Relaxed structures: P-62m Pt2Ge(10-10) on P63/mmc Pt2Si3(0001)

4 cells of Pt2Ge(10-10) on 7 of Pt2Si3(0001), with [0001] along [1-100]; the film is strained by +1.8% and −4.7% in the plane and +2.3% along its normal. The learned potential PET-MAD placed the film on the substrate, for up to three pairs of terminations. DFT then relaxed up to 6 Å on each side of the interface, with the rest of the substrate held and the rest of the film rigid, and the same atoms of each slab alone.

The interface (24 Ge, 76 Pt and 42 Si atoms), relaxed in r2SCAN+rVV10:
142
Lattice="0 6.7595 0 -13.6591 -3.3798 0 0 0 35.84" pbc="T T F"
Si -11.7 -2.232 6.713
Si -13.651 1.148 6.713
Si -9.748 1.148 6.713
Si -5.846 1.148 6.713
Si -1.943 1.148 6.713
Si -7.797 4.528 6.713
Si -3.895 4.528 6.713
Pt -13.651 -1.106 7.389
Pt -9.748 -1.106 7.389
Pt -5.846 -1.106 7.389
Pt -11.699 2.274 7.389
Pt -7.797 2.274 7.389
Pt -3.894 2.274 7.389
Pt -1.943 5.654 7.389
Si -13.654 -3.364 8.636
Si -11.703 0.016 8.636
Si -7.8 0.016 8.636
Si -3.898 0.016 8.636
Si -9.752 3.395 8.636
Si -5.849 3.395 8.636
Si -1.946 3.395 8.636
Pt -9.765 -1.127 10.107
Pt -5.862 -1.127 10.107
Pt -11.716 2.253 10.107
Pt -7.814 2.253 10.107
Pt -3.911 2.253 10.107
Pt -0.009 2.253 10.107
Pt -1.96 5.633 10.107
Si -11.715 -2.252 10.971
Si -9.764 1.127 10.971
Si -5.861 1.127 10.971
Si -1.959 1.127 10.971
Si -7.812 4.507 10.971
Si -3.91 4.507 10.971
Si -0.007 4.507 10.971
Si -9.741 -1.187 12.516
Si -5.859 -1.197 12.534
Si -11.707 2.195 12.514
Si -7.761 2.208 12.542
Si -3.867 2.212 12.498
Si -0.055 2.247 12.502
Si -1.978 5.592 12.519
Pt -11.771 -2.261 13.305
Pt -5.766 1.026 13.349
Pt -9.728 1.025 13.402
Pt -1.954 1.042 13.391
Pt -3.916 4.401 13.372
Pt -0.032 4.466 13.373
Pt -7.799 4.431 13.475
Si -9.845 3.368 14.419
Si -7.733 0.109 14.549
Si -11.678 -0.028 14.734
Si -13.642 -3.247 14.759
Si -1.896 3.589 14.767
Si -3.884 0.319 14.912
Si -5.831 3.736 15.004
Pt -11.546 -2.21 15.935
Pt -13.415 1.372 16.027
Pt -6.008 1.508 16.021
Pt -3.731 4.905 16.014
Pt -10.264 1.629 16.061
Pt -1.805 1.551 16.065
Pt -7.609 -1.568 16.241
Si -8.132 2.734 16.406
Si -1.705 5.875 16.838
Si -9.85 -0.751 16.888
Si -3.886 2.449 16.973
Si -5.465 -0.768 17.246
Si -13.494 -0.897 17.269
Si -11.82 2.517 17.67
Pt -0.776 0.5 18.435
Pt -7.259 2.919 18.479
Pt -11.728 -2.036 18.566
Pt -5.061 1.165 18.628
Pt -4.389 4.082 18.605
Pt -10.623 0.607 18.664
Pt -13.494 1.092 18.727
Pt -6.819 -1.247 19.058
Ge -8.265 0.777 19.07
Ge -2.123 3.652 19.318
Ge -2.97 0.034 19.429
Ge -9.507 3.558 19.461
Pt -10.139 -1.239 20.769
Ge -12.625 -1.679 20.884
Pt -3.238 1.994 20.873
Ge -12.514 1.79 21.032
Pt -0.842 0.086 21.12
Ge -5.813 1.827 21.077
Pt -3.173 5.07 21.147
Pt -10.023 1.807 21.152
Pt -7.66 3.593 21.215
Ge -5.65 5.176 21.194
Pt -7.693 0.081 21.33
Pt -0.673 3.441 21.267
Pt -11.663 0.046 22.738
Pt -4.648 0.205 22.741
Pt -11.522 3.631 22.669
Pt -4.738 3.418 22.798
Ge -2.265 -0.192 23.129
Ge -2.309 3.185 23.128
Ge -9.265 0.015 23.186
Ge -9.148 3.363 23.15
Pt -6.897 -1.574 23.491
Pt -0.144 1.738 23.462
Pt -6.966 1.795 23.451
Pt -0.051 5.23 23.451
Pt -10.433 -1.597 24.832
Pt -10.433 1.783 24.832
Pt -3.604 1.783 24.832
Pt -3.604 5.163 24.832
Ge -12.617 0.12 25.016
Ge -5.788 0.12 25.016
Ge -12.617 3.5 25.016
Ge -5.788 3.5 25.016
Pt -8.163 0.089 25.378
Pt -1.333 0.089 25.378
Pt -8.163 3.468 25.378
Pt -1.333 3.468 25.378
Pt -11.256 0.084 26.966
Pt -4.426 0.084 26.966
Pt -11.256 3.464 26.966
Pt -4.426 3.464 26.966
Ge -9.276 -1.605 27.081
Ge -9.276 1.774 27.081
Ge -2.447 1.774 27.081
Ge -2.447 5.154 27.081
Pt -13.589 -1.608 27.346
Pt -6.759 -1.608 27.346
Pt -13.589 1.772 27.346
Pt -6.759 1.772 27.346
Pt -8.708 0.083 28.784
Pt -1.878 0.083 28.784
Pt -8.708 3.462 28.784
Pt -1.878 3.462 28.784
Ge -12.948 0.081 29.14
Ge -6.119 0.081 29.14
Ge -12.948 3.461 29.14
Ge -6.119 3.461 29.14
Pt -11.087 -1.609 29.155
Pt -11.087 1.771 29.155
Pt -4.257 1.771 29.155
Pt -4.257 5.151 29.155

The strained slab of P-62m Pt2Ge(10-10) alone (24 Ge and 48 Pt atoms), relaxed in r2SCAN+rVV10:
72
Lattice="0 6.7595 0 -13.6591 -3.3798 0 0 0 24" pbc="T T F"
Ge -3.312 0.263 6.802
Pt -12.325 -2.691 6.941
Ge -9.215 0.135 6.919
Pt -7.88 2.164 6.979
Ge -9.819 3.849 6.994
Pt -1.393 5.411 6.98
Pt -7.622 -1.749 7.082
Pt -1.248 1.554 7.081
Ge -2.813 3.433 7.213
Pt -5.723 0.479 7.254
Pt -11.564 -0.133 7.532
Pt -5.304 3.354 7.492
Ge -12.719 1.942 8.102
Pt -10.223 2.004 8.624
Pt -3.575 5.365 8.687
Pt -0.631 3.535 8.944
Ge -6.025 5.243 9.02
Pt -3.202 1.722 9.123
Ge -12.62 -1.686 9.183
Pt -7.934 0.211 9.17
Pt -0.886 0.002 9.273
Ge -5.784 1.8 9.313
Pt -10.079 -1.747 9.376
Pt -7.823 3.359 9.4
Pt -11.845 3.134 10.618
Pt -11.672 0.255 10.679
Pt -4.764 0.026 10.767
Pt -4.612 3.55 10.76
Ge -2.202 3.311 10.979
Ge -2.39 -0.072 11.142
Ge -9.291 0.023 11.16
Ge -9.419 3.381 11.197
Pt -0.381 5.036 11.346
Pt -6.939 -1.629 11.391
Pt -0.131 1.76 11.414
Pt -6.967 1.742 11.495
Pt -10.466 -1.637 12.8
Pt -10.466 1.743 12.8
Pt -3.637 1.743 12.8
Pt -3.637 5.123 12.8
Ge -12.65 0.08 12.984
Ge -5.821 0.08 12.984
Ge -12.65 3.46 12.984
Ge -5.821 3.46 12.984
Pt -8.196 0.049 13.345
Pt -1.366 0.048 13.345
Pt -8.196 3.428 13.345
Pt -1.366 3.428 13.345
Pt -11.289 0.044 14.933
Pt -4.459 0.044 14.933
Pt -11.289 3.424 14.933
Pt -4.459 3.424 14.933
Ge -9.309 -1.646 15.049
Ge -9.309 1.734 15.049
Ge -2.48 1.734 15.049
Ge -2.48 5.114 15.049
Pt -13.622 -1.648 15.313
Pt -6.792 -1.648 15.313
Pt -13.622 1.732 15.313
Pt -6.792 1.732 15.313
Pt -8.74 0.043 16.752
Pt -1.911 0.043 16.752
Pt -8.74 3.422 16.752
Pt -1.911 3.422 16.752
Pt -11.12 -1.649 17.122
Ge -12.981 0.041 17.108
Ge -6.152 0.041 17.108
Pt -11.12 1.731 17.122
Pt -4.29 1.731 17.122
Ge -12.981 3.421 17.108
Ge -6.152 3.421 17.108
Pt -4.29 5.111 17.122

The interface (24 Ge, 76 Pt and 42 Si atoms), relaxed in r2SCAN+rVV10:
142
Lattice="0 6.7595 0 -13.6591 -3.3798 0 0 0 35.84" pbc="T T F"
Pt -11.718 -2.249 6.831
Pt -9.767 1.131 6.831
Pt -5.864 1.131 6.831
Pt -1.962 1.131 6.831
Pt -7.816 4.511 6.831
Pt -3.913 4.511 6.831
Pt -0.01 4.511 6.831
Si -9.767 -1.123 7.428
Si -5.865 -1.123 7.428
Si -11.719 2.257 7.428
Si -7.816 2.257 7.428
Si -3.913 2.257 7.428
Si -0.011 2.257 7.428
Si -1.962 5.636 7.428
Si -11.715 -2.246 9.163
Si -9.764 1.134 9.163
Si -5.861 1.134 9.163
Si -1.959 1.134 9.163
Si -7.813 4.514 9.163
Si -3.91 4.514 9.163
Si -0.007 4.514 9.163
Pt -9.764 -1.119 9.91
Pt -5.862 -1.119 9.91
Pt -11.715 2.261 9.91
Pt -7.813 2.261 9.91
Pt -3.91 2.261 9.91
Pt -0.008 2.261 9.91
Pt -1.959 5.641 9.91
Si -11.713 0.006 11.27
Si -7.811 0.006 11.27
Si -3.908 0.006 11.27
Si -0.006 0.006 11.27
Si -9.762 3.386 11.27
Si -5.86 3.386 11.27
Si -1.957 3.386 11.27
Pt -5.838 -1.165 12.607
Pt -9.762 -1.102 12.639
Pt -11.666 2.228 12.641
Pt -3.861 2.204 12.627
Pt -7.79 2.257 12.644
Pt -1.946 5.652 12.62
Pt -13.642 -1.133 12.657
Si -11.69 -2.283 13.537
Si -13.652 1.138 13.5
Si -5.837 1.113 13.493
Si -7.817 4.521 13.494
Si -3.87 4.469 13.479
Si -9.73 1.131 13.589
Si -1.918 1.115 13.577
Si -5.843 -1.133 15.011
Si -13.642 -1.15 15.093
Si -9.822 -1.111 15.085
Si -11.69 2.206 15.093
Si -3.865 2.218 15.063
Si -7.809 2.266 15.082
Si -1.946 5.654 15.064
Pt -13.654 1.102 15.891
Pt -5.842 1.137 15.919
Pt -3.914 4.469 15.885
Pt -7.82 4.559 15.895
Pt -11.728 -2.332 15.969
Pt -9.743 1.124 16.049
Pt -1.929 1.136 16.026
Si -5.873 3.413 16.887
Si -11.793 -0.087 16.998
Si -4.036 -0.145 17
Si -9.671 3.427 17.07
Si -2.001 3.452 17.088
Si -7.656 -0.04 17.191
Si -13.603 -3.244 17.393
Pt -0.62 4.797 18.547
Pt -8.171 -1.897 18.638
Pt -5.785 0.381 18.642
Pt -8.56 1.681 18.591
Pt -1.373 1.795 18.747
Ge -2.61 -0.47 18.852
Ge -9.981 -0.251 19.138
Pt -5.991 3.13 19.189
Ge -3.576 3.193 19.211
Pt -12.342 -0.425 19.269
Ge -10.367 3.341 19.424
Pt -12.759 3.488 19.643
Pt -4.292 5.319 20.404
Ge -6.704 4.998 20.82
Ge -13.439 1.5 21.009
Ge -6.555 1.476 21.039
Pt -1.941 3.518 21.011
Pt -8.482 -0.063 21.066
Pt -1.778 -0.118 21.104
Pt -10.885 1.509 21.093
Pt -4.08 1.548 21.056
Ge -0.083 1.807 21.102
Pt -8.484 3.178 21.051
Pt -10.793 -1.756 21.266
Pt -5.637 3.397 22.573
Pt -5.612 -0.231 22.656
Pt -12.48 -0.107 22.715
Pt -12.487 3.274 22.682
Ge -10.027 3.256 23.028
Ge -10.008 -0.087 23.06
Ge -3.232 -0.128 23.063
Ge -3.259 3.255 23.06
Pt -7.87 -1.812 23.308
Pt -1.054 4.966 23.299
Pt -7.766 1.585 23.358
Pt -1.054 1.596 23.353
Pt -11.311 -1.806 24.729
Pt -11.311 1.574 24.729
Pt -4.481 1.574 24.729
Pt -4.481 4.954 24.729
Ge -13.495 -0.089 24.913
Ge -6.665 -0.089 24.913
Ge -13.495 3.291 24.913
Ge -6.665 3.291 24.913
Pt -9.04 -0.12 25.274
Pt -2.211 -0.12 25.274
Pt -9.04 3.26 25.274
Pt -2.211 3.26 25.274
Pt -12.133 -0.125 26.862
Pt -5.303 -0.125 26.862
Pt -12.133 3.255 26.862
Pt -5.303 3.255 26.862
Ge -10.153 -1.814 26.978
Ge -10.153 1.565 26.978
Ge -3.324 1.565 26.978
Ge -3.324 4.945 26.978
Pt -7.636 -1.816 27.242
Pt -7.636 1.563 27.242
Pt -0.807 1.563 27.242
Pt -0.807 4.943 27.242
Pt -9.585 -0.126 28.681
Pt -2.755 -0.126 28.681
Pt -9.585 3.254 28.681
Pt -2.755 3.254 28.681
Ge -6.996 -0.128 29.037
Ge -6.996 3.252 29.037
Ge -0.166 3.252 29.037
Ge -0.166 6.632 29.037
Pt -11.964 -1.817 29.051
Pt -11.964 1.562 29.051
Pt -5.134 1.562 29.051
Pt -5.134 4.942 29.051

The interface (24 Ge, 76 Pt and 42 Si atoms), relaxed in r2SCAN+rVV10:
142
Lattice="0 6.7595 0 -13.6591 -3.3798 0 0 0 35.84" pbc="T T F"
Si -11.714 0.006 6.809
Si -7.811 0.006 6.809
Si -3.909 0.006 6.809
Si -0.006 0.006 6.809
Si -9.763 3.385 6.809
Si -5.86 3.385 6.809
Si -1.958 3.385 6.809
Pt -9.763 -1.121 7.601
Pt -5.86 -1.121 7.601
Pt -11.714 2.259 7.601
Pt -7.811 2.259 7.601
Pt -3.909 2.259 7.601
Pt -0.006 2.259 7.601
Pt -1.957 5.638 7.601
Si -11.714 -2.249 8.548
Si -9.763 1.131 8.548
Si -5.86 1.131 8.548
Si -1.957 1.131 8.548
Si -7.811 4.511 8.548
Si -3.909 4.511 8.548
Si -0.006 4.511 8.548
Si -13.657 -1.129 10.101
Si -9.754 -1.129 10.101
Si -5.852 -1.129 10.101
Si -11.706 2.251 10.101
Si -7.803 2.251 10.101
Si -3.9 2.251 10.101
Si -1.949 5.631 10.101
Pt -11.705 -2.255 10.952
Pt -13.657 1.125 10.952
Pt -9.754 1.125 10.952
Pt -5.852 1.125 10.952
Pt -1.949 1.125 10.952
Pt -7.803 4.504 10.952
Pt -3.9 4.504 10.952
Si -11.731 -0.014 12.298
Si -7.819 -0.003 12.318
Si -1.979 3.318 12.33
Si -9.777 3.379 12.328
Si -5.879 3.373 12.335
Si -0.023 6.729 12.328
Si -3.928 -0.048 12.366
Pt -11.776 -2.269 13.647
Pt -9.814 1.102 13.622
Pt -0.083 4.446 13.636
Pt -2.01 1.006 13.704
Pt -5.887 1.117 13.665
Pt -3.92 4.392 13.691
Pt -7.86 4.527 13.654
Si -11.772 2.222 14.443
Si -5.856 -1.174 14.48
Si -9.828 -1.138 14.513
Si -0.089 2.193 14.522
Si -7.875 2.26 14.471
Si -3.915 2.17 14.599
Si -2.018 5.538 14.609
Si -11.745 -2.296 16.094
Si -9.82 1.065 16.055
Si -5.967 1.127 16.09
Si -0.004 4.438 16.053
Si -7.898 4.537 16.105
Si -1.936 1.045 16.223
Si -3.929 4.369 16.279
Pt -5.866 -1.161 16.831
Pt -11.718 2.202 16.801
Pt -7.977 2.262 16.842
Pt -13.637 -1.126 16.918
Pt -9.88 -1.117 16.915
Pt -3.927 2.105 16.978
Pt -1.908 5.51 16.984
Pt -6.016 1.112 18.505
Pt -11.971 -2.54 18.619
Pt -3.814 -0.388 18.7
Pt -11.919 0.302 18.695
Ge -13.587 2.409 18.771
Pt -5.164 3.857 18.906
Pt -9.935 2.347 19.004
Ge -7.072 -1.079 19.063
Ge -7.521 2.821 19.323
Ge -0.499 2.507 19.418
Pt -9.406 -1.591 19.477
Pt -2.899 2.138 19.485
Pt -1.86 4.708 19.714
Pt -8.019 0.658 20.615
Ge -10.504 0.418 20.768
Pt -12.266 2.257 20.881
Pt -1.004 0.417 21.004
Pt -12.366 -1.3 21.083
Pt -5.62 -1.068 21.064
Ge -3.507 0.33 21.079
Pt -5.558 2.022 21.144
Ge -3.788 3.872 21.061
Ge -10.332 3.754 21.22
Pt -7.757 3.849 21.52
Pt -9.466 -1.04 22.675
Pt -9.429 1.951 22.685
Pt -2.539 2.193 22.652
Pt -2.472 5.364 22.653
Ge -0.069 5.568 22.959
Ge -6.985 -1.109 23.11
Ge -6.979 2.053 23.114
Ge -0.15 2.147 23.064
Pt -11.832 0.49 23.16
Pt -4.722 0.408 23.348
Pt -11.602 3.805 23.347
Pt -4.762 3.812 23.357
Pt -8.203 0.428 24.737
Pt -1.373 0.428 24.737
Pt -8.203 3.808 24.737
Pt -1.373 3.808 24.737
Ge -10.387 -1.289 24.921
Ge -10.387 2.091 24.921
Ge -3.558 2.091 24.921
Ge -3.558 5.471 24.921
Pt -12.762 -1.257 25.283
Pt -5.933 -1.257 25.283
Pt -12.762 2.123 25.283
Pt -5.933 2.123 25.283
Pt -9.025 -1.253 26.87
Pt -9.025 2.127 26.87
Pt -2.196 2.127 26.87
Pt -2.196 5.507 26.87
Ge -7.046 0.437 26.986
Ge -0.216 0.437 26.986
Ge -7.046 3.817 26.986
Ge -0.216 3.817 26.986
Pt -11.358 0.439 27.251
Pt -4.529 0.439 27.251
Pt -11.358 3.819 27.251
Pt -4.529 3.819 27.251
Pt -13.307 -1.251 28.689
Pt -6.477 -1.251 28.689
Pt -13.307 2.129 28.689
Pt -6.477 2.128 28.689
Ge -10.718 -1.25 29.045
Ge -10.718 2.13 29.045
Ge -3.889 2.13 29.045
Ge -3.889 5.51 29.045
Pt -8.856 0.44 29.059
Pt -2.027 0.44 29.059
Pt -8.856 3.82 29.059
Pt -2.027 3.82 29.059
